Relaxed crystal structures

CeIr3Si2 (Imma), relaxed in PBE:
{"group": "Imma", "cell": {"a": 7.249, "b": 9.749, "c": 5.619}, "sites": [["Ce", "4e", 0, 0.25, 0.7192], ["Ir", "4c", 0.25, 0.25, 0.25], ["Ir", "8f", 0.2815, 0, 0], ["Si", "8h", 0, 0.0801, 0.1995]]}
